Relaxed structures from a DFT study of P on Ga's site at the As core of the 90° Shockley partial in GaAs (F-43m)

They can include metastable forms and reference structures, such as a clean host or a free molecule. Learned potentials proposed many of the starting structures, and made any amorphous part.

The defect in the perfect supercell (As288Ga287P), relaxed in r2SCAN:
576
Lattice="20.8284 -19.6372 0 20.8284 19.6372 0 0 0 16.0337" pbc="T T T"
Ga 20.824 -19.635 0
As 20.827 -17.18 0
Ga 23.141 -16.364 0
As 16.202 -13.902 0
As 23.143 -13.908 0
Ga 18.517 -13.087 0
Ga 25.457 -13.091 0.001
As 11.572 -10.632 0
As 18.518 -10.633 0
As 25.458 -10.634 0.002
Ga 13.887 -9.816 0
Ga 20.832 -9.816 0
Ga 27.773 -9.821 0.001
As 13.887 -7.362 0
As 20.837 -7.362 -0.001
Ga 9.255 -6.546 0
Ga 16.203 -6.546 0
Ga 23.152 -6.543 -0.001
Ga 30.12 -6.49 0.035
As 9.255 -4.092 0
As 16.202 -4.092 0
As 23.149 -4.089 0
Ga 4.624 -3.274 0
Ga 11.571 -3.276 0
Ga 18.517 -3.275 0
Ga 25.463 -3.27 0
As 4.624 -0.821 0
As 11.571 -0.822 0
As 18.517 -0.821 0
As 25.462 -0.816 0
Ga 6.939 -0.005 0
Ga 13.886 -0.006 0
Ga 20.831 -0.001 0
As 6.939 2.448 0
As 13.886 2.448 0
As 20.83 2.454 0
As 27.774 2.458 0
As 34.716 2.471 0.002
Ga 9.254 3.261 0.001
Ga 16.202 3.262 0.001
Ga 23.145 3.273 0
Ga 30.087 3.281 0.001
Ga 37.029 3.282 -0.001
As 9.253 5.714 0.001
As 16.202 5.715 0.003
As 23.143 5.728 0
As 30.085 5.735 0.001
Ga 11.568 6.527 0.004
Ga 18.514 6.54 0.001
Ga 25.457 6.547 0
Ga 32.4 6.552 0.001
As 11.569 8.979 0.004
As 18.515 8.996 0.002
As 25.456 9.002 0
Ga 13.903 9.764 0.031
Ga 20.828 9.818 0
Ga 27.77 9.821 0
As 20.823 12.273 0.002
As 27.768 12.275 0.001
Ga 23.138 13.092 0.001
As 23.137 15.546 0
Ga 19.67 -16.363 2.004
As 19.672 -13.908 2.004
As 26.612 -13.913 2.005
Ga 15.044 -13.087 2.005
Ga 21.986 -13.09 2.004
As 15.045 -10.633 2.005
As 21.988 -10.635 2.004
As 28.926 -10.642 2.005
Ga 10.414 -9.816 2.005
Ga 17.36 -9.817 2.004
Ga 24.301 -9.817 2.005
As 10.413 -7.362 2.005
As 17.362 -7.363 2.004
As 24.318 -7.362 1.998
As 31.236 -7.376 2.018
Ga 12.729 -6.546 2.005
Ga 19.677 -6.546 2.003
Ga 26.637 -6.542 1.994
Ga 33.511 -6.489 2.002
As 5.782 -4.091 2.004
As 12.729 -4.092 2.005
As 19.676 -4.092 2.004
As 26.628 -4.088 2
As 33.541 -4.05 1.972
Ga 8.097 -3.275 2.005
Ga 15.044 -3.276 2.005
Ga 21.99 -3.273 2.004
Ga 28.942 -3.264 1.996
Ga 35.868 -3.273 2
As 1.152 -0.819 2.003
As 8.097 -0.821 2.005
As 15.044 -0.822 2.005
As 21.989 -0.818 2.004
As 28.934 -0.811 2.004
As 35.867 -0.814 1.999
Ga 3.467 -0.002 2.004
Ga 10.412 -0.007 2.005
Ga 17.359 -0.006 2.005
Ga 24.304 0.001 2.004
Ga 31.249 0.008 1.998
Ga 38.179 0.003 2.003
As 10.413 2.447 2.005
As 17.359 2.449 2.006
As 3.469 2.453 2.004
As 24.302 2.456 2.004
As 31.243 2.463 2.006
As 38.184 2.458 2.004
Ga 5.783 3.269 2.004
Ga 12.728 3.261 2.006
Ga 19.673 3.27 2.005
Ga 26.617 3.275 2.004
Ga 33.557 3.282 2.005
As 12.729 5.714 2.008
As 19.672 5.725 2.006
As 26.614 5.73 2.005
As 33.557 5.736 2.006
Ga 8.098 6.539 2.004
Ga 15.048 6.516 2.014
Ga 21.986 6.545 2.005
Ga 28.928 6.551 2.005
As 15.058 8.964 2.033
As 21.984 9.001 2.005
As 28.927 9.005 2.005
Ga 10.415 9.799 2.003
Ga 17.356 9.817 2.004
Ga 24.298 9.819 2.004
As 17.319 12.276 1.984
As 24.294 12.274 2.006
Ga 19.648 13.095 1.994
Ga 26.61 13.092 2.005
As 19.658 15.549 1.999
Ga 21.976 16.363 2.002
Ga 20.824 -19.636 4.008
As 20.827 -17.182 4.008
Ga 23.141 -16.365 4.008
As 16.201 -13.906 4.008
As 23.143 -13.91 4.008
Ga 18.515 -13.09 4.008
Ga 25.456 -13.093 4.009
As 11.572 -10.632 4.009
As 18.517 -10.635 4.008
As 25.458 -10.637 4.008
Ga 13.887 -9.816 4.009
Ga 20.831 -9.818 4.008
Ga 27.771 -9.82 4.009
As 13.888 -7.363 4.009
As 20.838 -7.363 4.006
As 27.774 -7.365 4.009
Ga 9.254 -6.545 4.009
Ga 16.204 -6.546 4.009
Ga 23.154 -6.544 4.004
Ga 30.082 -6.537 4.017
As 9.255 -4.091 4.009
As 16.203 -4.093 4.008
As 23.15 -4.09 4.007
As 30.089 -4.085 4.007
As 37.024 -4.085 4.007
Ga 4.623 -3.273 4.008
Ga 11.57 -3.276 4.009
Ga 18.519 -3.277 4.008
Ga 25.466 -3.273 4.005
Ga 32.404 -3.266 4
As 4.625 -0.819 4.008
As 11.571 -0.822 4.009
As 18.518 -0.823 4.008
As 25.462 -0.818 4.007
As 32.4 -0.811 4.008
As 39.339 -0.815 4.007
Ga 6.94 -0.003 4.008
Ga 13.886 -0.007 4.009
Ga 20.832 -0.002 4.009
Ga 27.776 0.003 4.007
Ga 34.715 0.003 4.005
As 13.887 2.447 4.01
As 6.941 2.452 4.008
As 20.831 2.453 4.009
As 27.773 2.458 4.009
As 34.714 2.459 4.008
Ga 9.256 3.268 4.008
Ga 16.203 3.26 4.013
Ga 23.145 3.273 4.009
Ga 30.087 3.279 4.008
Ga 37.028 3.276 4.008
As 9.257 5.723 4.008
As 16.205 5.713 4.018
As 23.143 5.728 4.009
As 30.085 5.733 4.009
Ga 11.571 6.539 4.009
Ga 18.514 6.546 4.008
Ga 25.457 6.548 4.009
Ga 32.4 6.551 4.009
As 11.571 8.995 4.011
As 18.513 9.004 4.009
As 25.455 9.002 4.009
Ga 13.883 9.817 4.008
Ga 20.827 9.821 4.009
Ga 27.769 9.822 4.009
As 13.879 12.277 3.983
As 20.81 12.276 4.003
As 27.766 12.275 4.01
Ga 16.191 13.101 4.005
Ga 23.129 13.093 4.005
As 23.135 15.547 4.007
Ga 18.509 16.368 4.008
Ga 19.67 -16.364 6.013
As 19.671 -13.909 6.013
As 26.614 -13.912 6.013
Ga 15.043 -13.089 6.013
Ga 21.985 -13.091 6.013
As 15.044 -10.634 6.013
As 21.987 -10.637 6.013
As 28.928 -10.64 6.013
Ga 10.414 -9.815 6.013
Ga 17.359 -9.818 6.013
Ga 24.301 -9.819 6.013
As 10.413 -7.362 6.013
As 17.364 -7.363 6.013
As 24.304 -7.364 6.013
As 31.245 -7.366 6.013
Ga 12.729 -6.546 6.013
Ga 19.681 -6.546 6.013
Ga 26.615 -6.543 6.013
Ga 33.556 -6.54 6.013
As 5.78 -4.09 6.013
As 12.729 -4.093 6.013
As 19.678 -4.093 6.013
As 26.619 -4.09 6.013
As 33.555 -4.086 6.013
Ga 8.096 -3.274 6.013
Ga 15.044 -3.277 6.013
Ga 21.993 -3.274 6.013
Ga 28.933 -3.269 6.013
Ga 35.869 -3.268 6.013
As 1.153 -0.817 6.013
As 8.097 -0.82 6.013
As 15.045 -0.824 6.013
As 21.99 -0.82 6.013
As 28.931 -0.815 6.013
As 35.869 -0.814 6.013
Ga 3.468 -0.001 6.013
Ga 10.413 -0.004 6.013
Ga 17.361 -0.01 6.013
Ga 24.305 -0.002 6.013
Ga 31.245 0.005 6.013
Ga 38.183 0.002 6.013
As 17.363 2.443 6.013
As 3.47 2.454 6.013
As 10.414 2.451 6.013
As 24.302 2.454 6.013
As 31.243 2.46 6.013
As 38.184 2.457 6.013
Ga 5.784 3.271 6.013
Ga 12.729 3.266 6.013
Ga 19.674 3.272 6.013
Ga 26.616 3.275 6.013
Ga 33.558 3.276 6.013
As 12.728 5.722 6.013
As 19.672 5.729 6.013
As 26.614 5.73 6.013
As 33.557 5.731 6.013
Ga 8.099 6.542 6.013
Ga 15.04 6.545 6.013
Ga 21.986 6.547 6.013
Ga 28.928 6.55 6.013
As 15.039 9.005 6.013
As 21.984 9.003 6.013
As 28.927 9.005 6.013
Ga 10.412 9.816 6.013
Ga 17.354 9.822 6.013
Ga 24.298 9.821 6.013
As 17.344 12.276 6.013
As 24.286 12.275 6.013
Ga 19.66 13.095 6.013
Ga 26.604 13.093 6.013
As 19.666 15.549 6.013
Ga 21.98 16.365 6.013
Ga 20.824 -19.636 8.017
As 20.827 -17.182 8.017
Ga 23.141 -16.365 8.017
As 16.201 -13.906 8.017
As 23.143 -13.91 8.017
Ga 18.515 -13.09 8.017
Ga 25.456 -13.092 8.016
As 11.572 -10.632 8.016
As 18.517 -10.635 8.017
As 25.458 -10.637 8.017
Ga 13.887 -9.816 8.017
Ga 20.831 -9.818 8.017
Ga 27.771 -9.82 8.016
As 13.888 -7.363 8.017
As 20.838 -7.363 8.019
As 27.774 -7.365 8.016
Ga 9.254 -6.545 8.016
Ga 16.204 -6.546 8.016
Ga 23.154 -6.544 8.021
Ga 30.082 -6.537 8.008
As 9.255 -4.091 8.016
As 16.203 -4.093 8.017
As 23.15 -4.09 8.019
As 30.089 -4.085 8.018
As 37.024 -4.085 8.018
Ga 4.623 -3.273 8.018
Ga 11.57 -3.276 8.016
Ga 18.519 -3.277 8.017
Ga 25.466 -3.273 8.02
Ga 32.404 -3.266 8.025
As 4.625 -0.819 8.017
As 11.571 -0.822 8.016
As 18.518 -0.823 8.017
As 25.462 -0.818 8.018
As 32.4 -0.811 8.018
As 39.339 -0.815 8.018
Ga 6.94 -0.003 8.017
Ga 13.886 -0.007 8.016
Ga 20.832 -0.002 8.017
Ga 27.776 0.003 8.018
Ga 34.715 0.003 8.021
As 13.887 2.447 8.015
As 6.941 2.452 8.017
As 20.831 2.453 8.016
As 27.773 2.458 8.017
As 34.714 2.459 8.018
Ga 9.256 3.268 8.017
Ga 16.203 3.26 8.012
Ga 23.145 3.273 8.017
Ga 30.087 3.279 8.017
Ga 37.028 3.276 8.017
As 9.257 5.723 8.017
As 16.205 5.713 8.007
As 23.143 5.728 8.016
As 30.085 5.733 8.016
Ga 11.571 6.539 8.016
Ga 18.514 6.546 8.017
Ga 25.457 6.547 8.017
Ga 32.4 6.551 8.016
As 11.571 8.995 8.014
As 18.513 9.004 8.016
As 25.455 9.002 8.016
Ga 13.883 9.817 8.018
Ga 20.827 9.821 8.016
Ga 27.769 9.822 8.016
As 13.879 12.277 8.042
As 20.81 12.276 8.023
As 27.766 12.275 8.015
Ga 16.191 13.101 8.021
Ga 23.129 13.093 8.02
As 23.135 15.547 8.018
Ga 18.509 16.368 8.018
Ga 19.67 -16.363 10.021
As 19.672 -13.908 10.021
As 26.612 -13.913 10.021
Ga 15.044 -13.087 10.021
Ga 21.986 -13.09 10.021
As 15.045 -10.633 10.021
As 21.988 -10.635 10.021
As 28.926 -10.642 10.02
Ga 10.414 -9.816 10.021
Ga 17.36 -9.817 10.021
Ga 24.301 -9.817 10.02
As 10.413 -7.362 10.02
As 17.362 -7.363 10.021
As 24.318 -7.362 10.027
As 31.236 -7.376 10.007
Ga 12.729 -6.546 10.02
Ga 19.677 -6.546 10.022
Ga 26.637 -6.543 10.031
Ga 33.512 -6.489 10.023
As 5.782 -4.091 10.021
As 12.729 -4.092 10.021
As 19.676 -4.092 10.022
As 26.628 -4.088 10.025
Ga 8.097 -3.275 10.021
Ga 15.044 -3.276 10.021
Ga 21.99 -3.273 10.022
Ga 28.943 -3.265 10.029
Ga 35.867 -3.273 10.025
As 1.152 -0.819 10.022
As 8.097 -0.821 10.021
As 15.044 -0.822 10.021
As 21.989 -0.818 10.021
As 28.934 -0.811 10.021
As 35.867 -0.814 10.027
Ga 3.467 -0.002 10.021
Ga 10.412 -0.007 10.02
Ga 17.359 -0.006 10.02
Ga 24.304 0.001 10.022
Ga 31.249 0.008 10.027
Ga 38.179 0.003 10.023
As 10.413 2.447 10.02
As 17.359 2.449 10.019
As 3.469 2.453 10.021
As 24.302 2.456 10.021
As 31.243 2.463 10.02
As 38.184 2.458 10.022
Ga 5.783 3.269 10.021
Ga 12.728 3.261 10.019
Ga 19.673 3.27 10.02
Ga 26.617 3.275 10.021
Ga 33.557 3.282 10.02
As 12.729 5.714 10.018
As 19.672 5.725 10.02
As 26.614 5.73 10.021
As 33.557 5.736 10.02
Ga 8.098 6.539 10.021
Ga 15.048 6.516 10.011
Ga 21.986 6.545 10.02
Ga 28.928 6.551 10.02
As 15.057 8.964 9.993
As 21.984 9.001 10.02
As 28.927 9.005 10.02
Ga 10.415 9.799 10.022
Ga 17.355 9.817 10.022
Ga 24.298 9.819 10.021
As 17.319 12.276 10.041
As 24.294 12.274 10.02
Ga 19.648 13.095 10.031
Ga 26.61 13.092 10.02
As 19.658 15.549 10.027
Ga 21.976 16.363 10.023
As 33.541 -4.05 10.053
Ga 20.824 -19.635 12.025
As 20.827 -17.18 12.025
Ga 23.141 -16.364 12.025
As 16.202 -13.902 12.025
As 23.143 -13.908 12.025
Ga 18.517 -13.087 12.025
Ga 25.457 -13.091 12.024
As 11.572 -10.632 12.025
As 18.518 -10.633 12.025
As 25.458 -10.634 12.024
Ga 13.887 -9.816 12.025
Ga 20.832 -9.816 12.025
Ga 27.773 -9.821 12.024
As 13.887 -7.362 12.025
As 20.837 -7.362 12.026
As 27.812 -7.362 12.042
Ga 9.255 -6.546 12.025
Ga 16.203 -6.546 12.025
Ga 23.152 -6.543 12.027
Ga 30.12 -6.49 11.99
As 9.255 -4.092 12.025
As 16.202 -4.092 12.025
As 23.149 -4.089 12.026
As 30.127 -4.05 12.029
Ga 4.624 -3.274 12.025
Ga 11.571 -3.276 12.025
Ga 18.517 -3.275 12.025
Ga 25.463 -3.27 12.025
As 4.624 -0.821 12.025
As 11.571 -0.822 12.025
As 18.517 -0.821 12.025
As 25.462 -0.816 12.025
As 32.403 -0.801 12.027
As 39.338 -0.811 12.027
Ga 6.939 -0.005 12.025
Ga 13.886 -0.006 12.025
Ga 20.831 -0.001 12.025
Ga 27.778 0.003 12.028
Ga 34.711 0.019 12.032
As 6.939 2.448 12.025
As 13.886 2.448 12.025
As 20.83 2.454 12.025
As 27.774 2.458 12.025
As 34.716 2.471 12.023
Ga 9.254 3.261 12.024
Ga 16.202 3.262 12.024
Ga 23.145 3.273 12.025
Ga 30.087 3.281 12.024
Ga 37.029 3.282 12.026
As 9.253 5.714 12.024
As 16.202 5.715 12.023
As 23.143 5.728 12.025
As 30.085 5.735 12.024
Ga 11.568 6.527 12.021
Ga 18.514 6.54 12.024
Ga 25.457 6.547 12.025
Ga 32.4 6.551 12.025
As 11.569 8.978 12.021
As 18.515 8.996 12.023
As 25.456 9.002 12.025
Ga 13.902 9.764 11.995
Ga 20.828 9.818 12.025
Ga 27.77 9.821 12.025
As 13.881 12.244 12.028
As 20.823 12.273 12.024
As 27.768 12.275 12.025
Ga 23.138 13.092 12.024
As 23.137 15.546 12.025
Ga 18.498 16.372 12.03
As 37.003 -4.05 12.056
Ga 32.471 -3.255 12.145
Ga 16.212 13.147 12.069
Ga 19.671 -16.359 14.029
As 19.674 -13.905 14.029
As 26.603 -13.924 14.03
Ga 15.044 -13.086 14.03
Ga 21.988 -13.089 14.029
As 28.896 -10.675 14.029
As 15.045 -10.632 14.03
As 21.99 -10.634 14.03
Ga 10.414 -9.816 14.029
Ga 17.36 -9.816 14.029
Ga 24.304 -9.816 14.029
As 10.413 -7.362 14.03
As 17.362 -7.362 14.029
As 24.314 -7.362 14.03
As 31.251 -7.394 14.03
Ga 12.729 -6.546 14.029
Ga 19.677 -6.545 14.029
Ga 26.628 -6.537 14.029
As 33.557 -4.312 14.03
As 5.782 -4.092 14.03
As 12.729 -4.092 14.029
As 19.676 -4.091 14.029
As 26.621 -4.085 14.029
Ga 8.097 -3.275 14.029
Ga 15.044 -3.276 14.029
Ga 21.99 -3.272 14.03
Ga 28.937 -3.274 14.03
Ga 35.731 -3.254 14.03
As 1.152 -0.819 14.029
As 8.097 -0.821 14.03
As 15.044 -0.822 14.029
As 21.989 -0.817 14.03
As 28.938 -0.815 14.029
As 35.868 -0.801 14.03
Ga 3.466 -0.004 14.029
Ga 10.413 -0.006 14.029
Ga 17.359 -0.006 14.029
Ga 24.304 0.001 14.029
Ga 31.253 0.018 14.03
Ga 38.176 0.008 14.03
As 3.465 2.449 14.029
As 10.413 2.448 14.029
As 17.359 2.448 14.029
As 24.302 2.456 14.03
As 31.242 2.47 14.03
As 38.187 2.463 14.03
Ga 5.778 3.261 14.03
Ga 12.728 3.265 14.029
Ga 19.672 3.27 14.029
Ga 26.617 3.275 14.029
Ga 33.558 3.283 14.03
As 12.728 5.719 14.029
As 19.671 5.725 14.029
As 26.614 5.73 14.03
As 33.558 5.737 14.03
Ga 8.087 6.515 14.029
Ga 15.048 6.527 14.029
Ga 21.985 6.545 14.029
Ga 28.929 6.55 14.029
As 15.047 8.979 14.03
As 21.984 9 14.029
As 28.927 9.004 14.03
Ga 10.377 9.763 14.029
Ga 17.355 9.799 14.029
Ga 24.299 9.819 14.029
P 12.729 11.766 14.029
As 17.369 12.261 14.03
As 24.294 12.274 14.029
Ga 19.679 13.099 14.03
Ga 26.61 13.092 14.029
As 19.664 15.551 14.03
Ga 21.979 16.364 14.029
Ga 32.471 -3.255 15.914
As 27.812 -7.362 16.017
As 30.127 -4.05 16.03
As 37.003 -4.05 16.003
As 32.403 -0.801 16.032
As 39.338 -0.811 16.032
Ga 27.778 0.003 16.03
Ga 34.711 0.019 16.027
As 13.88 12.244 16.031
Ga 16.211 13.147 15.99
Ga 18.498 16.372 16.029
